Relaxed crystal structures

CsAlH5As3O12 (Cc), relaxed in r2SCAN:
{"group": "Cc", "cell": {"a": 4.633, "b": 14.839, "c": 15.077, "beta": 93.41}, "sites": [["Cs", "4a", 0, 0.0188, 0], ["Al", "4a", 0.0396, 0.1392, 0.2594], ["H", "4a", 0.1974, 0.3546, 0.3038], ["H", "4a", 0.2085, 0.3371, 0.1036], ["H", "4a", 0.1943, 0.0962, 0.6755], ["H", "4a", 0.3202, 0.2161, 0.5091], ["H", "4a", 0.384, 0.196, 0.9558], ["As", "4a", 0.0187, 0.2806, 0.6385], ["As", "4a", 0.0327, 0.4932, 0.2504], ["As", "4a", 0.0715, 0.2938, 0.8871], ["O", "4a", 0.1262, 0.296, 0.5354], ["O", "4a", 0.1814, 0.4166, 0.3258], ["O", "4a", 0.2201, 0.1898, 0.9089], ["O", "4a", 0.255, 0.1456, 0.1568], ["O", "4a", 0.2846, 0.2284, 0.3179], ["O", "4a", 0.2878, 0.047, 0.3074], ["O", "4a", 0.2926, 0.2691, 0.715], ["O", "4a", 0.2944, 0.4509, 0.7027], ["O", "4a", 0.3226, 0.3692, 0.8629], ["O", "4a", 0.3818, 0.3298, 0.143], ["O", "4a", 0.3717, 0.0649, 0.6613], ["O", "4a", 0.4584, 0.1679, 0.488]]}

Zn2(AsO3)(OH) (P1), relaxed in r2SCAN:
{"group": "P1", "cell": {"a": 5.264, "b": 5.17, "c": 5.63, "alpha": 111.54, "beta": 64.77, "gamma": 118.62}, "sites": [["As", "1a", 0.994, 0.031, 0.173], ["O", "1a", 0.3552, 0.9988, 0.977], ["O", "1a", 1.0456, 0.309, 0.0261], ["O", "1a", 0.7589, 0.7069, -0.0056], ["Zn", "1a", 0.6685, 0.3568, 0.1163], ["Zn", "1a", 0.4314, 0.632, 0.8628], ["O", "1a", 0.4823, 0.3908, 0.504], ["H", "1a", 0.3407, 0.1946, 0.5416]]}

TiH4As2O9 (I4), relaxed in r2SCAN:
{"group": "I4", "cell": {"a": 9.25, "c": 7.981}, "sites": [["Ti", "2a", 0, 0, 0], ["Ti", "2a", 0, 0, 0.4881], ["O", "2a", 0, 0, 0.2115], ["O", "2a", 0, 0, 0.6987], ["As", "8c", 0.2191, 0.2802, 0.0724], ["O", "8c", 0.0901, 0.195, 0.967], ["O", "8c", 0.3095, 0.3946, 0.9489], ["O", "8c", 0.1457, 0.3723, 0.2391], ["O", "8c", 0.3382, 0.1566, 0.1564], ["H", "8c", 0.1691, 0.4756, 0.228], ["H", "8c", 0.2896, 0.1092, 0.252]]}

TiH4As2O9 (Iba2), relaxed in r2SCAN:
{"group": "Iba2", "cell": {"a": 9.215, "b": 9.297, "c": 7.967}, "sites": [["Ti", "4a", 0, 0, 0.994], ["O", "4a", 0, 0, 0.2054], ["As", "8c", 0.2167, 0.2759, 0.0719], ["O", "8c", 0.0952, 0.1897, 0.9549], ["O", "8c", 0.3051, 0.3987, 0.9595], ["O", "8c", 0.1303, 0.3555, 0.2395], ["O", "8c", 0.3385, 0.1553, 0.1569], ["H", "8c", 0.026, 0.3351, 0.229], ["H", "8c", 0.2903, 0.1073, 0.2522]]}

NbH3As2O9 (Cc), relaxed in r2SCAN:
{"group": "Ia", "cell": {"a": 9.35, "b": 9.301, "c": 8.077, "beta": 91.15}, "sites": [["Nb", "4a", 0, 0.7504, 0.994], ["O", "4a", -0.0047, 0.7515, 0.2141], ["As", "4a", 0.2488, 0.0042, 0.085], ["O", "4a", 0.1167, 0.9259, 0.969], ["O", "4a", 0.3186, 0.1351, 0.9602], ["O", "4a", 0.1572, 0.094, 0.236], ["O", "4a", 0.3733, 0.8941, 0.1547], ["H", "4a", 0.0533, 0.0918, 0.2067], ["As", "4a", 0.7806, 0.471, 0.0804], ["O", "4a", 0.9011, 0.5593, 0.9673], ["O", "4a", 0.6844, 0.3574, 0.9633], ["O", "4a", 0.86, 0.3756, 0.2362], ["O", "4a", 0.6669, 0.5954, 0.1591], ["H", "4a", 0.8587, 0.2697, 0.207], ["H", "4a", 0.7054, 0.634, 0.2638]]}

TaH3As2O9 (Cc), relaxed in r2SCAN:
{"group": "Ia", "cell": {"a": 9.249, "b": 9.187, "c": 8.027, "beta": 91.16}, "sites": [["Ta", "4a", 0, 0.7506, 0.99], ["O", "4a", -0.0057, 0.752, 0.2625], ["As", "4a", 0.246, 0.007, 0.1332], ["O", "4a", 0.1118, 0.9307, 1.0155], ["O", "4a", 0.3144, 0.1388, 1.0065], ["O", "4a", 0.1538, 0.0967, 0.2861], ["O", "4a", 0.3709, 0.8941, 0.2021], ["H", "4a", 0.0486, 0.093, 0.2564], ["As", "4a", 0.7798, 0.4718, 0.1301], ["O", "4a", 0.9032, 0.5582, 1.0169], ["O", "4a", 0.6878, 0.3545, 1.0102], ["O", "4a", 0.8571, 0.3765, 0.2895], ["O", "4a", 0.6608, 0.5969, 0.2016], ["H", "4a", 0.8552, 0.2692, 0.2596], ["H", "4a", 0.6963, 0.6398, 0.3062]]}

TiTaH7As4O18 (P1), relaxed in r2SCAN:
{"group": "P1", "cell": {"a": 9.252, "b": 9.325, "c": 7.678, "alpha": 52.13, "beta": 53.21, "gamma": 89.9}, "sites": [["Ta", "1a", 0.015, 0.015, 0.97], ["Ti", "1a", 0.5103, 0.5128, 0.9779], ["As", "1a", 0.1485, 0.2048, 0.1504], ["As", "1a", 0.6499, 0.1534, 0.1404], ["As", "1a", 0.7009, 0.6458, 0.1537], ["As", "1a", 0.1803, 0.6727, 0.1595], ["O", "1a", 0.7863, 0.7925, 0.4233], ["O", "1a", 0.2897, 0.296, 0.4152], ["O", "1a", 0.1397, 0.2301, 0.921], ["O", "1a", 0.842, 0.1328, 0.9236], ["O", "1a", 0.9397, 0.8548, 0.9143], ["O", "1a", 0.212, 0.92, 0.9401], ["O", "1a", 0.3619, 0.443, 0.9009], ["O", "1a", 0.6466, 0.3621, 0.9108], ["O", "1a", 0.7326, 0.6498, 0.9127], ["O", "1a", 0.4362, 0.7312, 0.9063], ["O", "1a", 0.9102, 0.1345, 0.4717], ["O", "1a", 0.3971, 0.9063, 0.465], ["O", "1a", 0.6299, 0.4058, 0.481], ["O", "1a", 0.1129, 0.5945, 0.4829], ["O", "1a", 0.1771, -0.0095, 0.3204], ["O", "1a", 0.6922, 0.1805, 0.3086], ["O", "1a", 0.4973, 0.6852, 0.3104], ["O", "1a", 0.9918, 0.4891, 0.294], ["H", "1a", 0.9443, 0.2686, 0.417], ["H", "1a", 0.3094, 0.9386, 0.4318], ["H", "1a", 0.7639, 0.439, 0.426], ["H", "1a", 0.2382, 0.6055, 0.4389], ["H", "1a", 0.031, 0.848, 0.5141], ["H", "1a", 0.6231, 0.0318, 0.5217], ["H", "1a", 0.4531, 0.6502, 0.4913]]}

TaNbH6As4O18 (P1), relaxed in r2SCAN:
{"group": "P1", "cell": {"a": 9.336, "b": 9.147, "c": 7.66, "alpha": 53.34, "beta": 53.05, "gamma": 89.99}, "sites": [["Ta", "1a", 0.01, 0.761, 0.98], ["Nb", "1a", 0.5104, 0.2583, 0.9793], ["As", "1a", 0.1134, 0.8732, 0.2665], ["As", "1a", 0.6373, 0.3444, 0.2666], ["As", "1a", 0.6127, 0.8593, 0.2676], ["As", "1a", 0.138, 0.3882, 0.2665], ["O", "1a", 0.7265, 0.4815, 0.5395], ["O", "1a", 0.0881, 0.9072, 0.0462], ["O", "1a", 0.3063, 0.1246, 0.0251], ["O", "1a", 0.8763, 0.8306, 0.5557], ["O", "1a", 0.1568, 0.6833, 0.4189], ["O", "1a", 0.8708, 0.5377, 0.0512], ["O", "1a", 0.6707, 0.3471, 0.0248], ["O", "1a", 0.5516, 0.0892, 0.5836], ["O", "1a", 0.4447, 0.3963, 0.4012], ["O", "1a", 0.227, 0.9794, 0.5372], ["O", "1a", 0.5907, 0.0472, 0.0429], ["O", "1a", 0.8046, 0.8465, 0.0298], ["O", "1a", 0.3752, 0.6136, 0.5561], ["O", "1a", 0.6562, 0.8971, 0.4196], ["O", "1a", 0.3728, 0.4139, 0.0463], ["O", "1a", 0.1679, 0.6261, 0.0285], ["O", "1a", 0.0523, 0.3263, 0.5836], ["O", "1a", 0.9453, 0.2014, 0.4018], ["H", "1a", 0.7932, 0.8395, 0.5128], ["H", "1a", 0.5837, 0.0123, 0.5228], ["H", "1a", 0.4388, 0.4505, 0.4823], ["H", "1a", 0.2929, 0.6485, 0.5116], ["H", "1a", 0.0842, 0.4637, 0.5232], ["H", "1a", 0.9401, 0.0665, 0.4816]]}

TaH3As2O9 (C2), relaxed in r2SCAN:
{"group": "I2", "cell": {"a": 9.108, "b": 7.95, "c": 9.493, "beta": 89.15}, "sites": [["Ta", "2a", 0, 0.025, 0], ["Ta", "2a", 0, 0.521, 0], ["O", "2a", 0, 0.2568, 0], ["O", "2a", 0, 0.7528, 0], ["As", "4c", 0.2714, 0.1188, 0.2323], ["O", "4c", 0.188, 0.0096, 0.1055], ["O", "4c", 0.3874, 0.9947, 0.3208], ["O", "4c", 0.3639, 0.2815, 0.1618], ["O", "4c", 0.1457, 0.1834, 0.3578], ["H", "4c", 0.4787, 0.2567, 0.1556], ["H", "4c", 0.0629, 0.2466, 0.3195], ["As", "4c", 0.2235, 0.8786, 0.7263], ["O", "4c", 0.1101, 1.0055, 0.8214], ["O", "4c", 0.3132, 0.0046, 0.6101], ["O", "4c", 0.1308, 0.7271, 0.6522], ["O", "4c", 0.3617, 0.8173, 0.8398], ["H", "4c", 0.3223, 0.7404, 0.9109]]}

Ta2H7SiAs3O18 (P1), relaxed in r2SCAN:
{"group": "P1", "cell": {"a": 9.17, "b": 9.481, "c": 7.688, "alpha": 51.81, "beta": 53.51, "gamma": 89.94}, "sites": [["Ta", "1a", 0.975, 0.975, 0.05], ["Ta", "1a", 0.4678, 0.4627, 0.0484], ["Si", "1a", 0.1079, 0.1424, 0.2427], ["As", "1a", 0.6494, 0.6063, 0.2353], ["As", "1a", 0.8344, 0.3318, 0.7759], ["As", "1a", 0.3665, 0.8623, 0.7876], ["O", "1a", 0.7341, 0.7297, 0.5212], ["O", "1a", 0.2397, 0.2354, 0.5166], ["O", "1a", 0.0929, 0.1517, 0.0369], ["O", "1a", 0.3043, 0.373, 0.0155], ["O", "1a", 0.8711, 0.0887, 0.5246], ["O", "1a", 0.1569, 0.9606, 0.3968], ["O", "1a", 0.8839, 0.8097, 0.0084], ["O", "1a", 0.6764, 0.6069, 0.0004], ["O", "1a", 0.5727, 0.3623, 0.5611], ["O", "1a", 0.4391, 0.6404, 0.3902], ["O", "1a", 0.8059, 0.093, 0.0126], ["O", "1a", 0.597, 0.2992, 0.0287], ["O", "1a", 0.8875, 0.3935, 0.4826], ["O", "1a", 0.0217, 0.5231, 0.647], ["O", "1a", 0.1759, 0.8783, 0.011], ["O", "1a", 0.3649, 0.6548, 0.0314], ["O", "1a", 0.6217, 0.0985, 0.461], ["O", "1a", 0.3108, 0.8081, 0.6515], ["H", "1a", 0.885, 0.1947, 0.52], ["H", "1a", 0.7006, 0.3809, 0.526], ["H", "1a", 0.7087, 0.0799, 0.5043], ["H", "1a", 0.1675, 0.5492, 0.5164], ["H", "1a", 0.2653, 0.8927, 0.5582], ["H", "1a", 0.3989, 0.6241, 0.554], ["H", "1a", 0.0718, 0.822, 0.5007]]}

Ta2H7SiAs3O18 (Pc), relaxed in r2SCAN:
{"group": "Pn", "cell": {"a": 8.983, "b": 5.204, "c": 16.053, "beta": 102.06}, "sites": [["Ta", "2a", 0.246, 0.0074, 0.485], ["Ta", "2a", 0.738, 0.5066, 0.5179], ["As", "2a", 0.379, 0.515, 0.377], ["As", "2a", 0.8551, 0.9962, 0.3992], ["Si", "2a", 0.603, 1.003, 0.6116], ["As", "2a", 0.1262, 0.5171, 0.6007], ["O", "2a", 0.5487, 0.5982, 0.4396], ["O", "2a", 0.3378, 0.2142, 0.408], ["O", "2a", 0.2484, 0.7067, 0.4116], ["O", "2a", 0.3754, 0.5307, 0.2756], ["O", "2a", 0.7478, 0.1948, 0.4436], ["O", "2a", 0.8514, 0.6968, 0.438], ["O", "2a", 0.7952, 0.997, 0.2923], ["O", "2a", 0.0364, 0.1009, 0.4153], ["O", "2a", 0.5084, 0.0085, 0.24], ["O", "2a", 0.4343, 0.928, 0.5575], ["O", "2a", 0.644, 0.2921, 0.5877], ["O", "2a", 0.7227, 0.8029, 0.5845], ["O", "2a", 0.6051, 1.003, 0.7129], ["O", "2a", 0.2335, 0.3211, 0.5546], ["O", "2a", 0.1352, 0.8138, 0.5609], ["O", "2a", 0.1911, 0.511, 0.7073], ["O", "2a", 0.9457, 0.4187, 0.5844], ["O", "2a", 0.4942, 0.5078, 0.762], ["H", "2a", 0.6781, 1.0028, 0.2736], ["H", "2a", 0.4504, 0.1601, 0.2485], ["H", "2a", 0.4506, 0.8548, 0.2483], ["H", "2a", 0.3049, 0.5073, 0.7244], ["H", "2a", 0.5714, 0.8452, 0.7358], ["H", "2a", 0.5414, 0.3466, 0.7499], ["H", "2a", 0.5113, 0.5175, 0.8234]]}
